Relaxed crystal structures

Sr16AuHf7O32 (P2/m), relaxed in PBE0:
{"group": "P2/m", "cell": {"a": 8.292, "b": 8.203, "c": 12.476, "beta": 90.17}, "sites": [["Au", "1a", 0, 0, 0], ["Hf", "1b", 0, 0.5, 0], ["Hf", "1d", 0.5, 0, 0], ["Hf", "1e", 0.5, 0.5, 0], ["Hf", "4o", 0.2499, 0.2499, 0.4995], ["Sr", "2m", 0.0175, 0, 0.6488], ["Sr", "2n", 0.5167, 0.5, 0.6499], ["Sr", "2m", 0.4856, 0, 0.649], ["Sr", "2n", 0.9849, 0.5, 0.649], ["Sr", "4o", 0.2477, 0.2319, 0.1457], ["Sr", "4o", 0.7512, 0.2628, 0.1478], ["O", "2i", 0, 0.2461, 0], ["O", "2j", 0.5, 0.2509, 0], ["O", "2k", 0, 0.2516, 0.5], ["O", "2l", 0.5, 0.2473, 0.5], ["O", "2m", 0.2607, 0, 0.9694], ["O", "2n", 0.249, 0.5, 0.0278], ["O", "2m", 0.2464, 0, 0.471], ["O", "2n", 0.252, 0.5, 0.5277], ["O", "2m", 0.0376, 0, 0.1603], ["O", "2n", 0.549, 0.5, 0.1638], ["O", "2m", 0.4477, 0, 0.1648], ["O", "2n", 0.9541, 0.5, 0.163], ["O", "4o", 0.2492, 0.202, 0.6635], ["O", "4o", 0.7516, 0.2958, 0.6649]]}

Sr16CuHf7O32 (P2/m), relaxed in PBE0:
{"group": "P2/m", "cell": {"a": 8.148, "b": 8.16, "c": 12.586, "beta": 89.96}, "sites": [["Cu", "1a", 0, 0, 0], ["Hf", "1b", 0, 0.5, 0], ["Hf", "1d", 0.5, 0, 0], ["Hf", "1e", 0.5, 0.5, 0], ["Hf", "4o", 0.2496, 0.2502, 0.4991], ["Sr", "2m", 0.0182, 0, 0.6514], ["Sr", "2n", 0.5172, 0.5, 0.654], ["Sr", "2m", 0.4885, 0, 0.6503], ["Sr", "2n", 0.9915, 0.5, 0.651], ["Sr", "4o", 0.2432, 0.2315, 0.1423], ["Sr", "4o", 0.7549, 0.2572, 0.1461], ["O", "2i", 0, 0.2436, 0], ["O", "2j", 0.5, 0.2495, 0], ["O", "2k", 0, 0.284, 0.5], ["O", "2l", 0.5, 0.2165, 0.5], ["O", "2m", 0.2438, 0, 0.9824], ["O", "2n", 0.2493, 0.5, 0.0299], ["O", "2m", 0.2155, 0, 0.478], ["O", "2n", 0.2819, 0.5, 0.5215], ["O", "2m", 0.0231, 0, 0.1508], ["O", "2n", 0.55, 0.5, 0.1619], ["O", "2m", 0.4622, 0, 0.1632], ["O", "2n", 0.9548, 0.5, 0.1621], ["O", "4o", 0.2445, 0.2093, 0.6636], ["O", "4o", 0.7508, 0.285, 0.6659]]}

Sr16Hf7GeO32 (P2/m), no spin, relaxed in PBE0:
{"group": "P2/m", "cell": {"a": 8.129, "b": 8.142, "c": 12.631, "beta": 89.89}, "sites": [["Ge", "1a", 0, 0, 0], ["Hf", "1b", 0, 0.5, 0], ["Hf", "1d", 0.5, 0, 0], ["Hf", "1e", 0.5, 0.5, 0], ["Hf", "4o", 0.2493, 0.25, 0.4992], ["Sr", "2m", 0.0166, 0, 0.6536], ["Sr", "2n", 0.5167, 0.5, 0.6534], ["Sr", "2m", 0.489, 0, 0.65], ["Sr", "2n", 0.9925, 0.5, 0.6511], ["Sr", "4o", 0.244, 0.2324, 0.1441], ["Sr", "4o", 0.7536, 0.2571, 0.147], ["O", "2i", 0, 0.2407, 0], ["O", "2j", 0.5, 0.2493, 0], ["O", "2k", 0, 0.2874, 0.5], ["O", "2l", 0.5, 0.2145, 0.5], ["O", "2m", 0.2405, 0, 0.9852], ["O", "2n", 0.249, 0.5, 0.0295], ["O", "2m", 0.2139, 0, 0.4786], ["O", "2n", 0.2846, 0.5, 0.5206], ["O", "2m", 0.022, 0, 0.1498], ["O", "2n", 0.5484, 0.5, 0.1617], ["O", "2m", 0.4656, 0, 0.163], ["O", "2n", 0.9553, 0.5, 0.1616], ["O", "4o", 0.2446, 0.2113, 0.6635], ["O", "4o", 0.7502, 0.284, 0.6656]]}

Sr16YHf7O32 (Pm), relaxed in PBE0:
{"group": "Pm", "cell": {"a": 8.256, "b": 8.338, "c": 12.529, "beta": 90.04}, "sites": [["Y", "1a", 0.0008, 0, 0.9971], ["Hf", "1b", -0.0014, 0.5, -0.0012], ["Hf", "1a", 0.4984, 0, -0.0025], ["Hf", "1b", 0.5002, 0.5, -0.0033], ["Hf", "2c", 0.2508, 0.2504, 0.5012], ["Hf", "2c", 0.7496, 0.2495, 0.4988], ["Sr", "1a", 0.0173, 0, 0.648], ["Sr", "1a", 0.9862, 0, 0.3567], ["Sr", "1b", 0.5161, 0.5, 0.6476], ["Sr", "1b", 0.484, 0.5, 0.3537], ["Sr", "1a", 0.4863, 0, 0.6507], ["Sr", "1a", 0.5118, 0, 0.3504], ["Sr", "1b", 0.9811, 0.5, 0.6471], ["Sr", "1b", 0.0171, 0.5, 0.3535], ["Sr", "2c", 0.2522, 0.2549, 0.1491], ["Sr", "2c", 0.7528, 0.2358, 0.8487], ["Sr", "2c", 0.7484, 0.2741, 0.1469], ["Sr", "2c", 0.2486, 0.2676, 0.8516], ["O", "2c", -0.0028, 0.2576, 0.006], ["O", "2c", 0.5004, 0.2505, 0.0013], ["O", "2c", 0.0003, 0.2474, 0.5001], ["O", "2c", 0.5004, 0.2506, 0.4989], ["O", "1a", 0.26, 0, 0.9546], ["O", "1a", 0.7374, 0, 0.0545], ["O", "1b", 0.2503, 0.5, 0.0215], ["O", "1b", 0.748, 0.5, 0.9748], ["O", "1a", 0.2515, 0, 0.4728], ["O", "1a", 0.7492, 0, 0.5265], ["O", "1b", 0.2486, 0.5, 0.5305], ["O", "1b", 0.752, 0.5, 0.4712], ["O", "1a", 0.0974, 0, 0.1765], ["O", "1a", 0.9372, 0, 0.8281], ["O", "1b", 0.5352, 0.5, 0.1637], ["O", "1b", 0.4547, 0.5, 0.8348], ["O", "1a", 0.4149, 0, 0.1645], ["O", "1a", 0.5616, 0, 0.8394], ["O", "1b", 0.9591, 0.5, 0.1662], ["O", "1b", 0.0404, 0.5, 0.8347], ["O", "2c", 0.2539, 0.202, 0.6641], ["O", "2c", 0.7498, 0.2013, 0.3352], ["O", "2c", 0.7481, 0.2987, 0.6616], ["O", "2c", 0.2514, 0.3021, 0.339]]}

Sr16Hf7WO32 (P2/m), relaxed in PBE0:
{"group": "P2/m", "cell": {"a": 8.202, "b": 8.239, "c": 12.529, "beta": 89.94}, "sites": [["W", "1a", 0, 0, 0], ["Hf", "1b", 0, 0.5, 0], ["Hf", "1d", 0.5, 0, 0], ["Hf", "1e", 0.5, 0.5, 0], ["Hf", "4o", 0.25, 0.2499, 0.4996], ["Sr", "2m", 0.0171, 0, 0.6497], ["Sr", "2n", 0.5167, 0.5, 0.6506], ["Sr", "2m", 0.4867, 0, 0.6491], ["Sr", "2n", 0.987, 0.5, 0.6487], ["Sr", "4o", 0.2462, 0.235, 0.1459], ["Sr", "4o", 0.753, 0.2642, 0.1478], ["O", "2i", 0, 0.2509, 0], ["O", "2j", 0.5, 0.2497, 0], ["O", "2k", 0, 0.2657, 0.5], ["O", "2l", 0.5, 0.2337, 0.5], ["O", "2m", 0.2453, 0, 0.9779], ["O", "2n", 0.2503, 0.5, 0.0291], ["O", "2m", 0.2346, 0, 0.4735], ["O", "2n", 0.2647, 0.5, 0.5257], ["O", "2m", 0.0358, 0, 0.1589], ["O", "2n", 0.5488, 0.5, 0.1631], ["O", "2m", 0.4555, 0, 0.163], ["O", "2n", 0.9533, 0.5, 0.1641], ["O", "4o", 0.2479, 0.2046, 0.6637], ["O", "4o", 0.7496, 0.2933, 0.6647]]}

Sr16AlHf7O32 (Pm), relaxed in PBE0:
{"group": "Pm", "cell": {"a": 8.135, "b": 8.163, "c": 12.612, "beta": 89.6}, "sites": [["Al", "1a", 1.006, 0, 0.0063], ["Hf", "1b", 0.0012, 0.5, 0.0013], ["Hf", "1a", 0.4937, 0, -0.0054], ["Hf", "1b", 0.5019, 0.5, 0.0023], ["Hf", "2c", 0.2479, 0.2501, 0.4991], ["Hf", "2c", 0.7486, 0.2503, 0.5], ["Sr", "1a", 0.0113, 0, 0.6492], ["Sr", "1a", 0.9817, 0, 0.3468], ["Sr", "1b", 0.5172, 0.5, 0.6518], ["Sr", "1b", 0.4839, 0.5, 0.3456], ["Sr", "1a", 0.4844, 0, 0.6493], ["Sr", "1a", 0.511, 0, 0.3489], ["Sr", "1b", 0.9921, 0.5, 0.6502], ["Sr", "1b", 0.0079, 0.5, 0.3492], ["Sr", "2c", 0.2403, 0.2315, 0.1436], ["Sr", "2c", 0.7529, 0.2403, 0.856], ["Sr", "2c", 0.7571, 0.2544, 0.1456], ["Sr", "2c", 0.2471, 0.2644, 0.854], ["O", "2c", 0.0054, 0.2431, 0.0013], ["O", "2c", 0.504, 0.2492, -0.0019], ["O", "2c", -0.0018, 0.2834, 0.4982], ["O", "2c", 0.498, 0.2173, 0.5019], ["O", "1a", 0.2421, 0, 0.9811], ["O", "1a", 0.7686, 0, 0.001], ["O", "1b", 0.2519, 0.5, 0.0295], ["O", "1b", 0.7524, 0.5, 0.9714], ["O", "1a", 0.2153, 0, 0.4786], ["O", "1a", 0.7801, 0, 0.5219], ["O", "1b", 0.2787, 0.5, 0.5224], ["O", "1b", 0.7163, 0.5, 0.4777], ["O", "1a", 0.0225, 0, 0.1552], ["O", "1a", 0.9565, 0, 0.8533], ["O", "1b", 0.5513, 0.5, 0.1617], ["O", "1b", 0.4557, 0.5, 0.8379], ["O", "1a", 0.4787, 0, 0.1591], ["O", "1a", 0.5361, 0, 0.8341], ["O", "1b", 0.9558, 0.5, 0.1632], ["O", "1b", 0.0455, 0.5, 0.8376], ["O", "2c", 0.2374, 0.2094, 0.6643], ["O", "2c", 0.7516, 0.2102, 0.3362], ["O", "2c", 0.7505, 0.2869, 0.6647], ["O", "2c", 0.2519, 0.285, 0.3347]]}

Sr16HgHf7O32 (P2/m), relaxed in r2SCAN:
{"group": "P2/m", "cell": {"a": 8.249, "b": 8.249, "c": 12.574, "beta": 90.16}, "sites": [["Hg", "1a", 0, 0, 0], ["Hf", "1b", 0, 0.5, 0], ["Hf", "1d", 0.5, 0, 0], ["Hf", "1e", 0.5, 0.5, 0], ["Hf", "4o", 0.2506, 0.2504, 0.4997], ["Sr", "2m", 0.0176, 0, 0.6449], ["Sr", "2n", 0.5136, 0.5, 0.6491], ["Sr", "2m", 0.4875, 0, 0.6489], ["Sr", "2n", 0.9852, 0.5, 0.648], ["Sr", "4o", 0.248, 0.2355, 0.1477], ["Sr", "4o", 0.7517, 0.2645, 0.1486], ["O", "2i", 0, 0.2552, 0], ["O", "2j", 0.5, 0.2501, 0], ["O", "2k", 0, 0.2504, 0.5], ["O", "2l", 0.5, 0.2488, 0.5], ["O", "2m", 0.257, 0, 0.9652], ["O", "2n", 0.2501, 0.5, 0.0263], ["O", "2m", 0.2481, 0, 0.4739], ["O", "2n", 0.2501, 0.5, 0.5262], ["O", "2m", 0.0476, 0, 0.1719], ["O", "2n", 0.546, 0.5, 0.1635], ["O", "2m", 0.45, 0, 0.1629], ["O", "2n", 0.9568, 0.5, 0.1639], ["O", "4o", 0.2518, 0.2056, 0.6632], ["O", "4o", 0.7493, 0.295, 0.6638]]}

TlSr16Hf7O32 (P2/m), relaxed in r2SCAN:
{"group": "P2/m", "cell": {"a": 8.27, "b": 8.282, "c": 12.547, "beta": 90.16}, "sites": [["Tl", "1a", 0, 0, 0], ["Hf", "1b", 0, 0.5, 0], ["Hf", "1d", 0.5, 0, 0], ["Hf", "1e", 0.5, 0.5, 0], ["Hf", "4o", 0.2505, 0.2503, 0.4999], ["Sr", "2m", 0.0182, 0, 0.645], ["Sr", "2n", 0.5145, 0.5, 0.6483], ["Sr", "2m", 0.4872, 0, 0.6492], ["Sr", "2n", 0.9845, 0.5, 0.6477], ["Sr", "4o", 0.2499, 0.2371, 0.1477], ["Sr", "4o", 0.7507, 0.2664, 0.1482], ["O", "2i", 0, 0.2577, 0], ["O", "2j", 0.5, 0.2505, 0], ["O", "2k", 0, 0.2502, 0.5], ["O", "2l", 0.5, 0.2489, 0.5], ["O", "2m", 0.2596, 0, 0.9622], ["O", "2n", 0.2507, 0.5, 0.026], ["O", "2m", 0.2479, 0, 0.4738], ["O", "2n", 0.2502, 0.5, 0.5265], ["O", "2m", 0.0516, 0, 0.1714], ["O", "2n", 0.5449, 0.5, 0.164], ["O", "2m", 0.446, 0, 0.1631], ["O", "2n", 0.9561, 0.5, 0.1646], ["O", "4o", 0.2518, 0.2046, 0.6634], ["O", "4o", 0.7492, 0.296, 0.6635]]}

Sr16Hf7TeO32 (Pm), no spin, relaxed in PBE0:
{"group": "Pm", "cell": {"a": 8.288, "b": 8.274, "c": 12.545, "beta": 90.18}, "sites": [["Te", "1a", 0.0077, 0, 1.0058], ["Hf", "1b", 0.002, 0.5, 0.0006], ["Hf", "1a", 0.4996, 0, 0.007], ["Hf", "1b", 0.5001, 0.5, -0.0015], ["Hf", "2c", 0.2508, 0.2503, 0.5], ["Hf", "2c", 0.7495, 0.25, 0.4995], ["Sr", "1a", 0.0208, 0, 0.6424], ["Sr", "1a", 0.984, 0, 0.3511], ["Sr", "1b", 0.5136, 0.5, 0.6491], ["Sr", "1b", 0.4825, 0.5, 0.3534], ["Sr", "1a", 0.4876, 0, 0.6505], ["Sr", "1a", 0.5152, 0, 0.3504], ["Sr", "1b", 0.9808, 0.5, 0.6481], ["Sr", "1b", 0.0148, 0.5, 0.3526], ["Sr", "2c", 0.2539, 0.2442, 0.1502], ["Sr", "2c", 0.7532, 0.2278, 0.8483], ["Sr", "2c", 0.7486, 0.2708, 0.1498], ["Sr", "2c", 0.251, 0.2664, 0.8508], ["O", "2c", 0.0152, 0.2532, 0.0056], ["O", "2c", 0.4934, 0.2503, 0.0017], ["O", "2c", 0.0001, 0.2504, 0.5023], ["O", "2c", 0.5003, 0.2499, 0.4955], ["O", "1a", 0.2393, 0, 0.97], ["O", "1a", 0.7269, 0, 0.0542], ["O", "1b", 0.2519, 0.5, 0.0265], ["O", "1b", 0.7514, 0.5, 0.975], ["O", "1a", 0.2483, 0, 0.4713], ["O", "1a", 0.7497, 0, 0.5265], ["O", "1b", 0.2503, 0.5, 0.5284], ["O", "1b", 0.7507, 0.5, 0.4711], ["O", "1a", 0.0544, 0, 0.1608], ["O", "1a", 0.9414, 0, 0.818], ["O", "1b", 0.5422, 0.5, 0.1647], ["O", "1b", 0.4522, 0.5, 0.8365], ["O", "1a", 0.4297, 0, 0.1664], ["O", "1a", 0.5453, 0, 0.8417], ["O", "1b", 0.9551, 0.5, 0.1645], ["O", "1b", 0.0442, 0.5, 0.8367], ["O", "2c", 0.2586, 0.204, 0.6629], ["O", "2c", 0.7536, 0.2022, 0.336], ["O", "2c", 0.7444, 0.2987, 0.6623], ["O", "2c", 0.2467, 0.2995, 0.3375]]}

Sr16Hf7PoO32 (P2/m), relaxed in r2SCAN:
{"group": "P2/m", "cell": {"a": 8.287, "b": 8.316, "c": 12.561, "beta": 90.09}, "sites": [["Sr", "2m", 0.0147, 0, 0.6466], ["Sr", "2m", 0.4834, 0, 0.6473], ["Sr", "2n", 0.0135, 0.5, 0.3509], ["Sr", "2n", 0.4829, 0.5, 0.3548], ["Sr", "4o", 0.2468, 0.2619, 0.8491], ["Sr", "4o", 0.2478, 0.2305, 0.1493], ["Hf", "1a", 0, 0, 0], ["Hf", "1b", 0, 0.5, 0], ["Hf", "1d", 0.5, 0, 0], ["Hf", "4o", 0.2494, 0.2499, 0.4996], ["Po", "1e", 0.5, 0.5, 0], ["O", "2i", 0, 0.2494, 0], ["O", "2j", 0.5, 0.2414, 0], ["O", "2k", 0, 0.2491, 0.5], ["O", "2l", 0.5, 0.2508, 0.5], ["O", "2m", 0.0424, 0, 0.1643], ["O", "2m", 0.2492, 0, 0.9749], ["O", "2m", 0.2512, 0, 0.4725], ["O", "2m", 0.4552, 0, 0.1646], ["O", "2n", 0.0553, 0.5, 0.8374], ["O", "2n", 0.2406, 0.5, 0.0413], ["O", "2n", 0.2497, 0.5, 0.5262], ["O", "2n", 0.4398, 0.5, 0.8264], ["O", "4o", 0.2474, 0.2956, 0.3365], ["O", "4o", 0.248, 0.2017, 0.6622]]}

Sr16Hf7TeO32 (P1), relaxed in PBE0:
{"group": "P1", "cell": {"a": 8.278, "b": 8.257, "c": 12.59, "alpha": 89.79, "beta": 90.18, "gamma": 89.56}, "sites": [["Te", "1a", 0.0071, -0.0021, 0.0056], ["Hf", "1a", 0.0028, 0.5003, 0.0004], ["Hf", "1a", 0.4997, 0.0003, 0.0062], ["Hf", "1a", 0.5002, 0.5007, 0.9984], ["Hf", "1a", 0.2504, 0.2504, 0.5003], ["Hf", "1a", 0.2508, 0.7498, 0.4997], ["Hf", "1a", 0.7497, 0.25, 0.4998], ["Hf", "1a", 0.7492, 0.7499, 0.4992], ["Sr", "1a", 0.0202, -0.0007, 0.6429], ["Sr", "1a", 0.984, -0.0004, 0.3515], ["Sr", "1a", 0.5139, 0.4998, 0.6488], ["Sr", "1a", 0.4825, 0.4999, 0.3535], ["Sr", "1a", 0.4879, -0.0009, 0.6503], ["Sr", "1a", 0.515, 0.0016, 0.351], ["Sr", "1a", 0.9808, 0.4996, 0.648], ["Sr", "1a", 0.0144, 0.5016, 0.3524], ["Sr", "1a", 0.2547, 0.2467, 0.151], ["Sr", "1a", 0.2542, 0.7598, 0.1514], ["Sr", "1a", 0.7553, 0.2235, 0.8483], ["Sr", "1a", 0.7527, 0.7657, 0.8482], ["Sr", "1a", 0.7486, 0.2741, 0.1513], ["Sr", "1a", 0.7473, 0.7343, 0.1493], ["Sr", "1a", 0.2553, 0.2647, 0.8506], ["Sr", "1a", 0.249, 0.7318, 0.8484], ["O", "1a", 0.0463, 0.2608, 0.0021], ["O", "1a", 0.984, 0.7537, 0.0078], ["O", "1a", 0.4725, 0.2508, 0.003], ["O", "1a", 0.5183, 0.7499, -0.0002], ["O", "1a", -0.0001, 0.2504, 0.5006], ["O", "1a", -0.0001, 0.7497, 0.5038], ["O", "1a", 0.5002, 0.2499, 0.4982], ["O", "1a", 0.5001, 0.7502, 0.4929], ["O", "1a", 0.2398, 0.9734, 0.9737], ["O", "1a", 0.7282, 0.0146, 0.0507], ["O", "1a", 0.2522, 0.5275, 0.0232], ["O", "1a", 0.7519, 0.4773, 0.9768], ["O", "1a", 0.248, 0.0003, 0.4711], ["O", "1a", 0.7497, -0.0003, 0.5263], ["O", "1a", 0.2503, 0.5, 0.5285], ["O", "1a", 0.7505, 0.5, 0.4713], ["O", "1a", 0.0515, -0.0019, 0.161], ["O", "1a", 0.9443, -0.0119, 0.8193], ["O", "1a", 0.5392, 0.4998, 0.1644], ["O", "1a", 0.4548, 0.4993, 0.8363], ["O", "1a", 0.4339, -0.0029, 0.1664], ["O", "1a", 0.542, 0.0068, 0.8414], ["O", "1a", 0.9576, 0.498, 0.164], ["O", "1a", 0.0401, 0.5099, 0.8364], ["O", "1a", 0.2546, 0.2031, 0.6628], ["O", "1a", 0.2619, 0.7954, 0.6617], ["O", "1a", 0.7508, 0.2036, 0.3368], ["O", "1a", 0.7558, 0.7982, 0.336], ["O", "1a", 0.7484, 0.2965, 0.6627], ["O", "1a", 0.7406, 0.7009, 0.6613], ["O", "1a", 0.2492, 0.3, 0.3382], ["O", "1a", 0.2439, 0.7016, 0.3377]]}

Sr16Hf7PoO32 (P-1), no spin, relaxed in PBE0:
{"group": "P-1", "cell": {"a": 8.275, "b": 8.286, "c": 12.625, "alpha": 90.02, "beta": 90.14, "gamma": 90.11}, "sites": [["Sr", "2i", 0.0005, 0.0162, 0.6465], ["Sr", "2i", 0.0011, 0.4822, 0.6479], ["Sr", "2i", 0.2249, 0.2466, 0.1527], ["Sr", "2i", 0.2338, 0.7531, 0.8496], ["Sr", "2i", 0.2619, 0.7534, 0.1526], ["Sr", "2i", 0.2666, 0.2442, 0.847], ["Sr", "2i", 0.4997, 0.0158, 0.3515], ["Sr", "2i", 0.5, 0.4825, 0.3546], ["Hf", "1a", 0, 0, 0], ["Hf", "1c", 0, 0.5, 0], ["Hf", "1d", 0.5, 0, 0], ["Hf", "2i", 0.2498, 0.2496, 0.4997], ["Hf", "2i", 0.2497, 0.7503, 0.5005], ["Po", "1e", 0.5, 0.5, 0], ["O", "2i", 0.0001, 0.7485, 0.5287], ["O", "2i", 0.0005, 0.038, 0.1641], ["O", "2i", 0.0025, 0.4585, 0.1642], ["O", "2i", 0.0365, 0.2493, 0.9792], ["O", "2i", 0.2004, 0.752, 0.3388], ["O", "2i", 0.2015, 0.2485, 0.6614], ["O", "2i", 0.2416, 0.5463, 0.0009], ["O", "2i", 0.2485, 0.9999, 0.5005], ["O", "2i", 0.2493, 0.9648, 0.0005], ["O", "2i", 0.2513, 0.4999, 0.4999], ["O", "2i", 0.2963, 0.2472, 0.3378], ["O", "2i", 0.2973, 0.7514, 0.6627], ["O", "2i", 0.4622, 0.2411, 0.0326], ["O", "2i", 0.496, 0.0474, 0.8368], ["O", "2i", 0.4964, 0.4444, 0.8272], ["O", "2i", 0.4998, 0.7509, 0.4728]]}

Sr16Hf7VO32 (P2/m), relaxed in PBE0:
{"group": "P2/m", "cell": {"a": 8.174, "b": 8.183, "c": 12.546, "beta": 90.08}, "sites": [["Sr", "2m", 0.0178, 0, 0.3475], ["Sr", "2m", 0.4901, 0, 0.3497], ["Sr", "2n", 0.0122, 0.5, 0.6497], ["Sr", "2n", 0.4829, 0.5, 0.6516], ["Sr", "4o", 0.2533, 0.2406, 0.8539], ["Sr", "4o", 0.255, 0.2673, 0.143], ["Hf", "1a", 0, 0, 0], ["Hf", "1b", 0, 0.5, 0], ["Hf", "1d", 0.5, 0, 0], ["Hf", "4o", 0.2505, 0.25, 0.4994], ["V", "1e", 0.5, 0.5, 0], ["O", "2i", 0, 0.2502, 0], ["O", "2j", 0.5, 0.2554, 0], ["O", "2k", 0, 0.2775, 0.5], ["O", "2l", 0.5, 0.222, 0.5], ["O", "2m", 0.0492, 0, 0.8375], ["O", "2m", 0.2238, 0, 0.5234], ["O", "2m", 0.2504, 0, 0.0296], ["O", "2m", 0.4539, 0, 0.8373], ["O", "2n", 0.0411, 0.5, 0.1637], ["O", "2n", 0.2553, 0.5, 0.9815], ["O", "2n", 0.2778, 0.5, 0.4759], ["O", "2n", 0.4736, 0.5, 0.1482], ["O", "4o", 0.2508, 0.212, 0.3343], ["O", "4o", 0.2552, 0.2932, 0.6639]]}
